Relaxed structures from a DFT study of As substituting for Si at the Σ19 (331)[1-10] symmetric tilt grain boundary in diamond-cubic Si

They can include metastable forms and reference structures, such as a clean host or a free molecule. Learned potentials proposed many of the starting structures, and made any amorphous part.

A periodic cell (AsSi155, charge +1), relaxed in r2SCAN:
156
Lattice="5.7745 8.3901 0 -5.7745 8.3901 0 0 0 32.5489" pbc="T T T"
Si -3.851 8.788 1.185
Si 0 8.792 1.18
Si 3.848 8.792 1.18
Si -1.923 7.519 1.643
Si 1.924 7.521 1.641
Si -0.004 15.909 1.643
Si -0.002 3.564 2.19
Si -1.924 11.954 2.19
Si 1.924 11.955 2.189
Si -3.851 10.659 2.585
Si 0 10.656 2.586
Si 3.848 10.656 2.586
Si -1.926 6.585 3.739
Si 1.924 6.591 3.739
Si -0.001 14.976 3.739
Si 0.003 5.251 3.892
Si -1.93 13.641 3.892
Si 1.924 13.64 3.893
Si -3.85 9.732 4.795
Si 0.002 9.749 4.799
Si 3.846 9.75 4.799
Si -0.008 0.038 5.171
Si -1.919 8.428 5.171
Si 1.924 8.428 5.175
Si -0.021 4.396 6.1
Si -1.906 12.786 6.1
Si 1.924 12.775 6.091
Si -1.932 3.066 6.43
Si 1.924 3.099 6.376
Si 0.005 11.456 6.43
Si -1.936 7.524 7.326
Si 1.924 7.538 7.337
Si 0.009 15.914 7.326
Si -3.85 6.185 7.635
Si 0.003 6.205 7.633
Si 3.845 6.205 7.633
As -3.85 10.589 8.638
Si 0.011 10.605 8.635
Si 3.837 10.606 8.635
Si -0.053 0.825 8.937
Si -1.873 9.216 8.937
Si 1.924 9.245 8.931
Si -0.019 5.327 9.826
Si -1.908 13.717 9.826
Si 1.924 13.712 9.835
Si -1.931 4.007 10.185
Si 1.924 4.058 10.219
Si 0.005 12.397 10.185
Si -1.932 8.35 11.11
Si 1.924 8.359 11.095
Si 0.006 16.74 11.11
Si -3.85 7.022 11.473
Si 0.006 7.032 11.469
Si 3.842 7.032 11.469
Si -1.929 3.141 12.382
Si 1.924 3.125 12.39
Si 0.003 11.531 12.382
Si -0.009 1.802 12.539
Si -1.917 10.192 12.539
Si 1.924 10.191 12.537
Si -3.85 6.124 13.689
Si -0.004 6.126 13.685
Si 3.852 6.126 13.685
Si -1.926 4.825 14.086
Si 1.924 4.831 14.081
Si 0 13.215 14.086
Si -0.001 0.867 14.635
Si -1.926 9.257 14.634
Si 1.924 9.26 14.633
Si -3.851 7.987 15.095
Si 0 7.988 15.095
Si 3.847 7.988 15.095
Si -0.001 2.499 16.28
Si -1.925 3.832 16.287
Si 1.924 3.831 16.283
Si -1.925 10.889 16.28
Si 1.924 10.888 16.281
Si 0 12.222 16.287
Si -3.85 7.989 17.474
Si -0.001 7.989 17.473
Si 3.849 7.989 17.473
Si 0 0.872 17.933
Si -1.926 9.262 17.933
Si 1.924 9.262 17.933
Si -1.925 4.829 18.486
Si 1.924 4.83 18.484
Si -0.001 13.219 18.486
Si -3.85 6.126 18.881
Si -0.001 6.126 18.881
Si 3.849 6.126 18.881
Si -0.001 1.804 20.029
Si -1.925 10.194 20.029
Si 1.924 10.193 20.03
Si -1.925 3.138 20.184
Si 1.924 3.139 20.183
Si 0 11.529 20.184
Si -3.85 7.036 21.094
Si -0.001 7.036 21.094
Si 3.849 7.036 21.094
Si -1.926 8.354 21.464
Si 1.924 8.354 21.464
Si -0.001 16.744 21.464
Si -1.926 4.01 22.381
Si 1.924 4.01 22.38
Si -0.001 12.4 22.381
Si -0.001 5.32 22.717
Si -1.926 13.71 22.717
Si 1.924 13.71 22.717
Si -0.001 0.864 23.625
Si -1.926 9.254 23.625
Si 1.924 9.254 23.625
Si -3.85 10.586 23.909
Si -0.001 10.586 23.909
Si 3.849 10.586 23.909
Si -3.85 6.195 24.915
Si -0.001 6.195 24.916
Si 3.849 6.195 24.916
Si -1.926 7.527 25.2
Si 1.924 7.527 25.2
Si -0.001 15.917 25.2
Si -1.926 3.071 26.107
Si 1.924 3.071 26.108
Si -0.001 11.461 26.107
Si -0.001 4.381 26.444
Si -1.926 12.771 26.444
Si 1.924 12.771 26.444
Si -0.001 0.036 27.36
Si -1.926 8.427 27.361
Si 1.924 8.427 27.36
Si -3.85 9.744 27.731
Si -0.001 9.745 27.73
Si 3.849 9.745 27.73
Si -0.001 5.252 28.641
Si -1.926 13.642 28.641
Si 1.924 13.642 28.641
Si -1.926 6.587 28.795
Si 1.924 6.587 28.794
Si -0.001 14.977 28.795
Si -3.851 10.654 29.944
Si -0.001 10.654 29.943
Si 3.849 10.654 29.943
Si -0.001 3.561 30.339
Si -1.926 11.951 30.339
Si 1.924 11.951 30.339
Si -1.925 7.519 30.892
Si 1.924 7.519 30.891
Si -0.001 15.909 30.892
Si -3.85 8.791 31.353
Si -0.001 8.791 31.351
Si 3.849 8.792 31.351
Si -0.001 4.559 32.538
Si -1.926 5.891 32.543
Si 1.924 5.893 32.542
Si -1.926 12.949 32.538
Si 1.924 12.949 32.538
Si -0.001 14.282 32.543

A periodic cell (AsSi155, charge +1), relaxed in r2SCAN:
156
Lattice="5.7745 8.3901 0 -5.7745 8.3901 0 0 0 32.5489" pbc="T T T"
Si -3.852 8.793 1.179
Si -0.001 8.794 1.179
Si 3.85 8.793 1.179
Si -1.926 7.524 1.639
Si 1.924 7.524 1.639
Si -0.001 15.911 1.641
Si -0.001 3.56 2.193
Si -1.925 11.956 2.188
Si 1.923 11.956 2.188
Si -3.847 10.655 2.589
Si -0.001 10.658 2.585
Si 3.845 10.655 2.589
Si -1.934 6.59 3.735
Si 1.932 6.59 3.735
Si -0.001 14.981 3.737
Si -0.001 5.266 3.884
Si -1.922 13.64 3.892
Si 1.92 13.64 3.892
Si -3.858 9.75 4.805
Si 3.856 9.75 4.805
Si -0.001 9.759 4.801
Si -0.001 0.033 5.179
Si -1.919 8.432 5.165
Si 1.918 8.432 5.165
Si -0.001 4.333 6.055
Si -1.921 12.775 6.089
Si 1.919 12.775 6.089
Si -1.944 3.064 6.448
Si 1.942 3.064 6.448
Si -0.001 11.459 6.439
Si -1.979 7.566 7.337
Si 1.977 7.566 7.337
Si -0.001 15.927 7.343
Si -3.862 6.176 7.639
As -0.001 6.192 7.636
Si 3.86 6.176 7.639
Si -3.854 10.576 8.641
Si -0.001 10.596 8.639
Si 3.852 10.576 8.641
Si -0.001 0.853 8.937
Si -1.916 9.258 8.948
Si 1.914 9.258 8.948
Si -1.92 13.715 9.844
Si 1.918 13.715 9.844
Si -0.001 5.292 9.898
Si -1.945 3.995 10.174
Si 1.944 3.995 10.174
Si -0.001 12.396 10.183
Si -1.933 8.353 11.103
Si 1.931 8.353 11.103
Si -0.001 16.743 11.099
Si -3.854 7.032 11.475
Si -0.001 7.049 11.479
Si 3.852 7.032 11.475
Si -1.921 3.14 12.382
Si 1.92 3.14 12.382
Si -0.001 11.531 12.381
Si -0.001 1.8 12.535
Si -1.925 10.196 12.535
Si 1.924 10.196 12.535
Si -3.851 6.125 13.688
Si -0.001 6.122 13.689
Si 3.85 6.125 13.688
Si -1.927 4.827 14.084
Si 1.926 4.827 14.084
Si -0.001 13.216 14.085
Si -0.001 0.87 14.633
Si -1.929 9.262 14.631
Si 1.926 9.262 14.631
Si -3.851 7.989 15.094
Si -0.001 7.993 15.09
Si 3.849 7.989 15.094
Si 0 2.499 16.281
Si -1.925 3.832 16.285
Si 1.924 3.832 16.285
Si -1.925 10.89 16.28
Si 1.924 10.89 16.28
Si -0.001 12.223 16.285
Si -3.85 7.99 17.472
Si -0.001 7.99 17.47
Si 3.849 7.99 17.472
Si -0.001 0.872 17.932
Si -1.925 9.262 17.931
Si 1.924 9.262 17.931
Si -1.926 4.83 18.484
Si 1.924 4.83 18.484
Si -0.001 13.22 18.485
Si -3.85 6.127 18.88
Si -0.001 6.127 18.879
Si 3.849 6.127 18.88
Si -0.001 1.804 20.029
Si -1.925 10.194 20.028
Si 1.924 10.194 20.028
Si -1.926 3.139 20.182
Si 1.924 3.139 20.182
Si -0.001 11.529 20.182
Si -3.851 7.036 21.093
Si -0.001 7.037 21.092
Si 3.849 7.036 21.093
Si -1.926 8.355 21.462
Si 1.924 8.355 21.462
Si -0.001 16.745 21.463
Si -1.926 4.01 22.379
Si 1.924 4.01 22.379
Si -0.001 12.4 22.38
Si -0.001 5.32 22.715
Si -1.926 13.71 22.716
Si 1.924 13.71 22.716
Si -0.001 0.864 23.623
Si -1.926 9.254 23.623
Si 1.924 9.254 23.623
Si -3.85 10.586 23.907
Si -0.001 10.586 23.908
Si 3.849 10.586 23.907
Si -3.85 6.195 24.914
Si -0.001 6.195 24.914
Si 3.849 6.195 24.914
Si -1.926 7.528 25.198
Si 1.924 7.528 25.199
Si -0.001 15.918 25.198
Si -1.926 3.071 26.106
Si 1.924 3.071 26.106
Si -0.001 11.461 26.106
Si -0.001 4.381 26.443
Si -1.926 12.771 26.442
Si 1.924 12.771 26.442
Si -0.001 0.037 27.359
Si -1.926 8.427 27.359
Si 1.924 8.427 27.359
Si -3.851 9.745 27.729
Si -0.001 9.745 27.729
Si 3.849 9.745 27.729
Si -0.001 5.252 28.64
Si -1.926 13.643 28.639
Si 1.924 13.643 28.639
Si -1.926 6.587 28.794
Si 1.924 6.587 28.794
Si -0.001 14.978 28.793
Si -3.85 10.655 29.942
Si -0.001 10.655 29.942
Si 3.848 10.655 29.942
Si -0.001 3.561 30.339
Si -1.926 11.952 30.337
Si 1.924 11.952 30.337
Si -1.925 7.519 30.89
Si 1.924 7.519 30.89
Si -0.001 15.909 30.89
Si -3.85 8.792 31.35
Si -0.001 8.792 31.349
Si 3.849 8.792 31.35
Si -0.001 4.56 32.54
Si -1.926 5.892 32.543
Si 1.924 5.893 32.543
Si -1.926 12.949 32.536
Si 1.923 12.949 32.536
Si -0.001 14.283 32.542

A periodic cell (AsSi155, charge +1), relaxed in r2SCAN:
156
Lattice="5.7745 8.3901 0 -5.7745 8.3901 0 0 0 32.5489" pbc="T T T"
Si 1.924 5.893 0.001
Si -3.851 8.795 1.178
Si -0.004 8.795 1.18
Si 3.852 8.795 1.18
Si -1.927 7.523 1.641
Si 1.924 7.531 1.645
Si 0.001 15.913 1.641
Si -0.001 3.564 2.19
Si -1.926 11.954 2.19
Si 1.924 11.959 2.19
Si -3.851 10.656 2.588
Si 0.002 10.658 2.587
Si 3.846 10.658 2.587
Si -1.929 6.591 3.736
Si 1.924 6.573 3.734
Si 0.002 14.982 3.736
Si -0.009 5.252 3.89
Si -1.918 13.642 3.89
Si 1.924 13.643 3.894
Si -3.851 9.752 4.801
Si -0.019 9.761 4.809
Si 3.866 9.761 4.809
Si 1.924 8.445 5.121
Si 0.005 0.035 5.175
Si -1.931 8.425 5.175
Si 0.008 4.376 6.083
Si -1.935 12.767 6.083
Si 1.924 12.781 6.093
Si -1.93 3.079 6.442
Si 1.924 3.061 6.443
Si 0.003 11.469 6.442
Si -1.938 7.549 7.341
As 1.924 7.532 7.346
Si 0.011 15.939 7.341
Si -3.85 6.187 7.638
Si -0.054 6.159 7.646
Si 3.902 6.159 7.646
Si -3.85 10.587 8.643
Si -0.018 10.593 8.636
Si 3.866 10.593 8.636
Si 0.004 0.86 8.941
Si -1.93 9.25 8.941
Si 1.924 9.296 8.977
Si 1.924 13.716 9.839
Si 0.005 5.317 9.855
Si -1.932 13.707 9.855
Si -1.932 4.008 10.179
Si 1.924 3.998 10.183
Si 0.006 12.398 10.179
Si 1.924 8.336 11.109
Si -1.929 8.354 11.101
Si 0.003 16.744 11.101
Si -3.851 7.031 11.474
Si -0.01 7.032 11.478
Si 3.858 7.032 11.478
Si -1.922 3.14 12.378
Si 1.924 3.138 12.384
Si -0.004 11.53 12.378
Si 0 1.801 12.536
Si -1.926 10.192 12.536
Si 1.924 10.197 12.527
Si -3.85 6.124 13.686
Si -0.001 6.122 13.69
Si 3.849 6.122 13.69
Si -1.927 4.825 14.083
Si 1.924 4.825 14.085
Si 0.001 13.215 14.083
Si 0 0.869 14.632
Si -1.927 9.259 14.632
Si 1.924 9.258 14.625
Si -3.851 7.987 15.094
Si -0.002 7.989 15.092
Si 3.849 7.989 15.092
Si 0 2.497 16.28
Si -1.925 3.83 16.284
Si 1.924 3.831 16.285
Si -1.925 10.887 16.28
Si 1.924 10.887 16.275
Si -0.001 12.22 16.284
Si -3.85 7.988 17.472
Si -0.001 7.989 17.471
Si 3.849 7.988 17.471
Si -0.001 0.871 17.932
Si -1.925 9.261 17.932
Si 1.924 9.261 17.929
Si -1.926 4.828 18.483
Si 1.924 4.829 18.484
Si 0 13.219 18.483
Si -3.85 6.125 18.879
Si -0.001 6.126 18.878
Si 3.849 6.125 18.879
Si -0.001 1.803 20.028
Si -1.925 10.193 20.028
Si 1.924 10.194 20.026
Si -1.925 3.138 20.181
Si 1.924 3.138 20.182
Si -0.001 11.528 20.181
Si -3.851 7.036 21.092
Si -0.001 7.036 21.092
Si 3.849 7.036 21.092
Si -1.926 8.354 21.462
Si 1.924 8.354 21.461
Si -0.001 16.744 21.462
Si -1.926 4.01 22.379
Si 1.924 4.01 22.379
Si -0.001 12.4 22.379
Si -0.001 5.32 22.715
Si -1.926 13.71 22.715
Si 1.924 13.71 22.716
Si -0.001 0.864 23.623
Si -1.926 9.254 23.623
Si 1.924 9.254 23.622
Si -3.851 10.586 23.907
Si -0.001 10.586 23.907
Si 3.849 10.586 23.907
Si -3.851 6.195 24.914
Si -0.001 6.195 24.914
Si 3.849 6.195 24.914
Si -1.926 7.527 25.198
Si 1.924 7.527 25.199
Si -0.001 15.918 25.198
Si -1.926 3.071 26.106
Si 1.924 3.071 26.105
Si -0.001 11.461 26.106
Si -0.001 4.381 26.442
Si -1.926 12.771 26.442
Si 1.924 12.771 26.442
Si -0.001 0.037 27.358
Si -1.926 8.427 27.358
Si 1.924 8.427 27.36
Si -3.851 9.745 27.729
Si -0.001 9.745 27.729
Si 3.849 9.745 27.729
Si -0.001 5.253 28.64
Si -1.926 13.643 28.64
Si 1.924 13.643 28.639
Si -1.926 6.588 28.793
Si 1.924 6.587 28.796
Si -0.001 14.978 28.793
Si -3.851 10.655 29.941
Si -0.001 10.656 29.942
Si 3.849 10.656 29.942
Si -0.001 3.562 30.338
Si -1.926 11.953 30.338
Si 1.924 11.953 30.337
Si -1.926 7.52 30.89
Si 1.924 7.519 30.894
Si -0.001 15.91 30.89
Si -3.85 8.793 31.349
Si -0.001 8.793 31.35
Si 3.849 8.793 31.35
Si -0.002 4.56 32.538
Si -1.926 5.894 32.542
Si -1.925 12.95 32.538
Si 1.924 12.95 32.537
Si -0.001 14.284 32.542

A periodic cell (AsSi155, charge +1), relaxed in r2SCAN:
156
Lattice="5.7745 8.3901 0 -5.7745 8.3901 0 0 0 32.5489" pbc="T T T"
Si -0.001 14.284 -0.001
Si -3.85 8.793 1.182
Si -0.001 8.794 1.18
Si 3.848 8.793 1.182
Si -1.925 7.522 1.642
Si 1.923 7.522 1.642
Si -0.001 15.914 1.649
Si -0.001 3.567 2.189
Si -1.924 11.957 2.191
Si 1.923 11.957 2.191
Si -3.85 10.659 2.584
Si -0.001 10.657 2.588
Si 3.849 10.659 2.584
Si -1.925 6.59 3.738
Si 1.923 6.59 3.738
Si -0.001 14.974 3.747
Si -0.001 5.254 3.89
Si -1.929 13.642 3.896
Si 1.927 13.642 3.896
Si -3.841 9.749 4.796
Si 3.84 9.749 4.796
Si -0.001 9.75 4.8
Si -0.001 0.055 5.165
Si -1.922 8.427 5.173
Si 1.92 8.427 5.173
Si -0.001 4.393 6.091
Si -1.919 12.774 6.096
Si 1.917 12.774 6.096
Si -1.92 3.074 6.419
Si 1.918 3.074 6.419
Si -0.001 11.455 6.435
Si -1.921 7.532 7.333
Si 1.919 7.532 7.333
Si -0.001 15.876 7.297
Si -3.833 6.189 7.638
Si -0.001 6.194 7.631
Si 3.832 6.189 7.638
Si -3.797 10.622 8.628
Si -0.001 10.594 8.636
Si 3.796 10.623 8.628
As -0.001 0.859 8.928
Si -1.914 9.232 8.933
Si 1.912 9.232 8.933
Si -0.001 5.331 9.831
Si -1.921 13.702 9.832
Si 1.92 13.702 9.832
Si -1.916 4.015 10.191
Si 1.915 4.015 10.191
Si -0.001 12.39 10.181
Si -1.92 8.356 11.1
Si 1.919 8.356 11.099
Si -0.001 16.726 11.153
Si -3.833 7.021 11.465
Si -0.001 7.029 11.473
Si 3.831 7.021 11.465
Si -1.934 3.139 12.384
Si 1.932 3.14 12.384
Si -0.001 11.529 12.38
Si -0.001 1.819 12.54
Si -1.922 10.19 12.538
Si 1.921 10.19 12.538
Si -3.853 6.124 13.687
Si -0.001 6.125 13.686
Si 3.852 6.124 13.687
Si -1.925 4.827 14.084
Si 1.924 4.827 14.084
Si -0.001 13.212 14.084
Si -0.001 0.86 14.629
Si -1.924 9.259 14.633
Si 1.922 9.259 14.633
Si -3.848 7.987 15.094
Si -0.001 7.986 15.096
Si 3.846 7.987 15.094
Si 0 2.498 16.273
Si -1.927 3.832 16.285
Si 1.926 3.832 16.285
Si -1.925 10.887 16.281
Si 1.924 10.888 16.281
Si -0.001 12.222 16.286
Si -3.85 7.989 17.473
Si -0.001 7.989 17.474
Si 3.849 7.989 17.473
Si 0 0.872 17.929
Si -1.925 9.262 17.933
Si 1.924 9.262 17.933
Si -1.925 4.829 18.485
Si 1.924 4.829 18.485
Si -0.001 13.219 18.485
Si -3.85 6.126 18.881
Si -0.001 6.126 18.881
Si 3.849 6.126 18.881
Si 0 1.804 20.027
Si -1.925 10.194 20.03
Si 1.924 10.194 20.03
Si -1.925 3.139 20.183
Si 1.924 3.139 20.183
Si -0.001 11.528 20.184
Si -3.85 7.036 21.094
Si -0.001 7.036 21.094
Si 3.849 7.036 21.094
Si -1.926 8.354 21.464
Si 1.924 8.354 21.464
Si -0.001 16.745 21.462
Si -1.925 4.01 22.381
Si 1.924 4.01 22.381
Si -0.001 12.4 22.381
Si -0.001 5.32 22.718
Si -1.925 13.71 22.717
Si 1.924 13.71 22.717
Si -0.001 0.864 23.624
Si -1.926 9.254 23.625
Si 1.924 9.254 23.625
Si -3.85 10.586 23.909
Si -0.001 10.586 23.909
Si 3.849 10.586 23.909
Si -3.85 6.196 24.916
Si -0.001 6.196 24.916
Si 3.849 6.196 24.916
Si -1.926 7.528 25.2
Si 1.924 7.528 25.2
Si -0.001 15.918 25.2
Si -1.926 3.072 26.108
Si 1.924 3.072 26.108
Si -0.001 11.462 26.107
Si -0.001 4.382 26.444
Si -1.926 12.772 26.444
Si 1.924 12.772 26.444
Si -0.001 0.037 27.362
Si -1.926 8.428 27.361
Si 1.924 8.428 27.361
Si -3.85 9.746 27.731
Si -0.001 9.746 27.731
Si 3.849 9.746 27.731
Si -0.001 5.253 28.641
Si -1.926 13.643 28.641
Si 1.924 13.643 28.641
Si -1.926 6.588 28.795
Si 1.924 6.588 28.795
Si -0.001 14.978 28.797
Si -3.851 10.656 29.944
Si -0.001 10.656 29.944
Si 3.849 10.656 29.944
Si -0.001 3.563 30.339
Si -1.926 11.953 30.34
Si 1.924 11.953 30.34
Si -1.926 7.52 30.891
Si 1.924 7.521 30.891
Si -0.001 15.91 30.894
Si -3.85 8.793 31.352
Si -0.001 8.793 31.351
Si 3.849 8.793 31.352
Si -0.001 4.561 32.538
Si -1.926 5.894 32.543
Si 1.924 5.894 32.543
Si -1.926 12.951 32.539
Si 1.924 12.951 32.539

A periodic cell (AsSi155, charge +1), relaxed in r2SCAN:
156
Lattice="5.7745 8.3901 0 -5.7745 8.3901 0 0 0 32.5489" pbc="T T T"
Si -1.926 5.893 -0.003
Si 1.924 5.893 -0.003
Si -0.001 14.284 0
Si -3.85 8.793 1.186
Si -0.001 8.793 1.185
Si 3.849 8.793 1.186
Si -1.925 7.522 1.646
Si 1.924 7.522 1.646
Si -0.001 15.913 1.649
Si -0.001 3.564 2.195
Si -1.926 11.954 2.196
Si 1.924 11.954 2.196
Si -3.851 10.656 2.593
Si -0.001 10.657 2.592
Si 3.849 10.656 2.593
Si -1.926 6.588 3.741
Si 1.924 6.588 3.741
Si -0.001 14.979 3.746
Si -0.001 5.253 3.895
Si -1.926 13.644 3.896
Si 1.924 13.644 3.896
Si -3.85 9.746 4.807
Si -0.001 9.747 4.805
Si 3.849 9.746 4.807
Si -0.001 0.038 5.183
Si -1.925 8.428 5.175
Si 1.924 8.428 5.175
Si -0.001 4.383 6.092
Si -1.925 12.773 6.094
Si 1.923 12.773 6.094
Si -1.925 3.073 6.429
Si 1.924 3.073 6.429
Si -0.001 11.461 6.43
Si -1.925 7.529 7.336
Si 1.923 7.529 7.336
Si -0.001 15.914 7.346
Si -3.846 6.194 7.626
Si -0.001 6.196 7.621
Si 3.845 6.194 7.626
Si -3.842 10.588 8.628
Si -0.001 10.589 8.629
Si 3.841 10.588 8.628
Si -0.001 0.878 8.911
Si -1.922 9.252 8.914
Si 1.921 9.252 8.914
Si -0.001 5.332 9.823
Si -1.92 13.712 9.826
Si 1.918 13.712 9.826
Si -1.919 4.012 10.154
Si 1.918 4.013 10.154
Si -0.001 12.395 10.166
Si -0.001 16.696 11.045
Si -1.921 8.356 11.074
Si 1.919 8.356 11.074
Si -3.833 7.027 11.467
Si -0.001 7.034 11.459
Si 3.831 7.027 11.467
Si -1.976 3.176 12.364
Si 1.975 3.176 12.364
Si 0 11.541 12.366
As 0 1.796 12.531
Si -1.912 10.175 12.529
Si 1.911 10.175 12.53
Si -3.853 6.117 13.674
Si -0.001 6.134 13.673
Si 3.852 6.116 13.674
Si -1.916 4.832 14.095
Si 1.915 4.832 14.095
Si -0.001 13.209 14.083
Si -1.918 9.265 14.632
Si 1.916 9.265 14.632
Si -0.001 0.849 14.68
Si -3.829 7.976 15.087
Si -0.001 7.984 15.098
Si 3.827 7.976 15.087
Si 0 2.515 16.285
Si -1.933 3.836 16.292
Si 1.932 3.836 16.292
Si -1.922 10.889 16.283
Si 1.921 10.889 16.283
Si 0 12.226 16.287
Si -3.849 7.99 17.469
Si -0.001 7.989 17.476
Si 3.848 7.991 17.469
Si -0.001 0.873 17.927
Si -1.925 9.264 17.935
Si 1.923 9.264 17.935
Si -1.925 4.832 18.491
Si 1.924 4.832 18.491
Si -0.001 13.219 18.487
Si -3.852 6.128 18.881
Si -0.001 6.129 18.886
Si 3.851 6.128 18.881
Si 0 1.807 20.026
Si -1.926 10.194 20.032
Si 1.925 10.194 20.032
Si -1.926 3.14 20.187
Si 1.925 3.14 20.187
Si 0 11.529 20.186
Si -3.85 7.038 21.095
Si -0.001 7.038 21.099
Si 3.849 7.038 21.095
Si -1.926 8.356 21.468
Si 1.924 8.356 21.468
Si -0.001 16.747 21.462
Si -1.925 4.011 22.384
Si 1.924 4.011 22.384
Si -0.001 12.401 22.383
Si -0.001 5.322 22.722
Si -1.925 13.712 22.718
Si 1.924 13.712 22.718
Si -0.001 0.866 23.625
Si -1.926 9.255 23.628
Si 1.924 9.255 23.628
Si -3.85 10.588 23.913
Si -0.001 10.588 23.913
Si 3.849 10.588 23.913
Si -3.85 6.197 24.918
Si -0.001 6.197 24.92
Si 3.849 6.197 24.918
Si -1.926 7.529 25.204
Si 1.924 7.529 25.204
Si -0.001 15.919 25.202
Si -1.926 3.073 26.111
Si 1.924 3.073 26.111
Si -0.001 11.463 26.111
Si -0.001 4.383 26.448
Si -1.926 12.773 26.447
Si 1.924 12.773 26.447
Si -0.001 0.038 27.363
Si -1.926 8.428 27.365
Si 1.924 8.428 27.365
Si -3.85 9.747 27.735
Si -0.001 9.747 27.735
Si 3.849 9.747 27.735
Si -0.001 5.254 28.646
Si -1.926 13.644 28.645
Si 1.924 13.644 28.645
Si -1.926 6.589 28.799
Si 1.924 6.589 28.799
Si -0.001 14.979 28.799
Si -3.851 10.656 29.948
Si -0.001 10.656 29.948
Si 3.849 10.656 29.948
Si -0.001 3.563 30.344
Si -1.926 11.954 30.344
Si 1.924 11.954 30.344
Si -1.926 7.521 30.895
Si 1.924 7.521 30.895
Si -0.001 15.911 30.896
Si -3.85 8.793 31.356
Si -0.001 8.793 31.356
Si 3.849 8.793 31.356
Si -0.001 4.56 32.544
Si -1.926 12.95 32.545
Si 1.924 12.95 32.545

A periodic cell (AsSi155, charge +1), relaxed in r2SCAN:
156
Lattice="5.7745 8.3901 0 -5.7745 8.3901 0 0 0 32.5489" pbc="T T T"
Si -1.926 5.891 -0.003
Si 1.924 5.892 -0.003
Si -0.001 14.281 -0.003
Si -3.851 8.791 1.186
Si -0.001 8.791 1.184
Si 3.849 8.791 1.184
Si -1.925 7.52 1.646
Si 1.924 7.52 1.645
Si -0.001 15.91 1.646
Si -0.001 3.562 2.196
Si -1.926 11.952 2.196
Si 1.924 11.952 2.194
Si -3.851 10.654 2.594
Si -0.001 10.655 2.591
Si 3.849 10.655 2.591
Si -1.926 6.586 3.741
Si 1.924 6.587 3.741
Si -0.001 14.976 3.741
Si -0.001 5.251 3.894
Si -1.926 13.642 3.894
Si 1.924 13.641 3.894
Si -3.85 9.741 4.808
Si 0 9.745 4.804
Si 3.849 9.745 4.804
Si -0.003 0.034 5.176
Si -1.923 8.424 5.176
Si 1.924 8.426 5.175
Si -0.003 4.38 6.091
Si -1.924 12.77 6.091
Si 1.924 12.771 6.091
Si -1.927 3.069 6.428
Si 1.924 3.074 6.426
Si 0 11.459 6.428
Si -1.925 7.523 7.337
Si 1.924 7.529 7.336
Si -0.001 15.913 7.337
Si -3.851 6.191 7.623
Si 0.004 6.192 7.622
Si 3.844 6.192 7.622
Si -3.85 10.568 8.62
Si 0.002 10.587 8.627
Si 3.846 10.587 8.627
Si -0.008 0.861 8.911
Si -1.918 9.251 8.911
Si 1.924 9.252 8.915
Si -0.017 5.331 9.831
Si -1.909 13.721 9.831
Si 1.924 13.713 9.822
Si 1.924 4.025 10.107
Si -1.931 4.005 10.161
Si 0.004 12.395 10.161
Si -1.936 8.346 11.066
Si 1.924 8.363 11.077
Si 0.01 16.737 11.066
Si -3.85 7.023 11.461
Si 0.003 7.044 11.459
Si 3.845 7.044 11.459
As 1.924 3.139 12.368
Si -1.936 3.16 12.366
Si 0.01 11.55 12.365
Si -0.053 1.764 12.539
Si -1.872 10.154 12.539
Si 1.924 10.187 12.528
Si -3.85 6.126 13.676
Si -0.02 6.135 13.668
Si 3.868 6.135 13.668
Si -1.93 4.824 14.087
Si 1.924 4.884 14.124
Si 0.004 13.214 14.087
Si 0.006 0.865 14.645
Si -1.933 9.255 14.645
Si 1.924 9.268 14.627
Si -3.851 7.975 15.1
Si 0.007 7.989 15.095
Si 3.84 7.989 15.094
Si -0.008 2.5 16.285
Si -1.929 3.838 16.289
Si 1.924 3.823 16.298
Si -1.918 10.89 16.285
Si 1.924 10.889 16.282
Si 0.003 12.228 16.289
Si -3.85 7.989 17.477
Si -0.001 7.992 17.475
Si 3.849 7.992 17.475
Si 0.001 0.874 17.937
Si -1.927 9.264 17.937
Si 1.924 9.265 17.935
Si -1.926 4.83 18.49
Si 1.924 4.835 18.494
Si 0 13.22 18.49
Si -3.85 6.127 18.886
Si -0.003 6.129 18.884
Si 3.851 6.129 18.883
Si -0.001 1.805 20.034
Si -1.925 10.195 20.034
Si 1.924 10.194 20.033
Si -1.926 3.14 20.188
Si 1.924 3.139 20.188
Si 0 11.53 20.188
Si -3.851 7.037 21.099
Si -0.001 7.038 21.098
Si 3.848 7.038 21.098
Si -1.926 8.355 21.468
Si 1.924 8.355 21.468
Si -0.001 16.745 21.468
Si -1.926 4.011 22.386
Si 1.924 4.012 22.385
Si -0.001 12.401 22.386
Si -0.001 5.321 22.721
Si -1.925 13.711 22.721
Si 1.924 13.711 22.722
Si -0.001 0.864 23.629
Si -1.925 9.254 23.629
Si 1.924 9.254 23.629
Si -3.851 10.587 23.913
Si -0.001 10.587 23.914
Si 3.849 10.587 23.914
Si -3.85 6.196 24.921
Si -0.001 6.196 24.92
Si 3.849 6.196 24.92
Si -1.926 7.528 25.205
Si 1.924 7.528 25.205
Si -0.001 15.918 25.205
Si -1.926 3.071 26.112
Si 1.924 3.072 26.112
Si -0.001 11.461 26.112
Si -0.001 4.382 26.448
Si -1.926 12.772 26.448
Si 1.924 12.772 26.448
Si -0.001 0.037 27.365
Si -1.926 8.427 27.365
Si 1.924 8.427 27.365
Si -3.85 9.745 27.735
Si -0.001 9.745 27.736
Si 3.849 9.745 27.736
Si -0.001 5.252 28.646
Si -1.926 13.643 28.646
Si 1.924 13.642 28.646
Si -1.926 6.587 28.799
Si 1.924 6.587 28.799
Si -0.001 14.977 28.799
Si -3.851 10.655 29.948
Si -0.001 10.655 29.948
Si 3.849 10.655 29.948
Si -0.001 3.562 30.344
Si -1.926 11.952 30.344
Si 1.924 11.952 30.344
Si -1.926 7.519 30.896
Si 1.924 7.519 30.895
Si -0.001 15.909 30.896
Si -3.85 8.792 31.356
Si -0.001 8.791 31.355
Si 3.849 8.791 31.355
Si -0.001 4.558 32.544
Si -1.926 12.948 32.544
Si 1.924 12.948 32.544
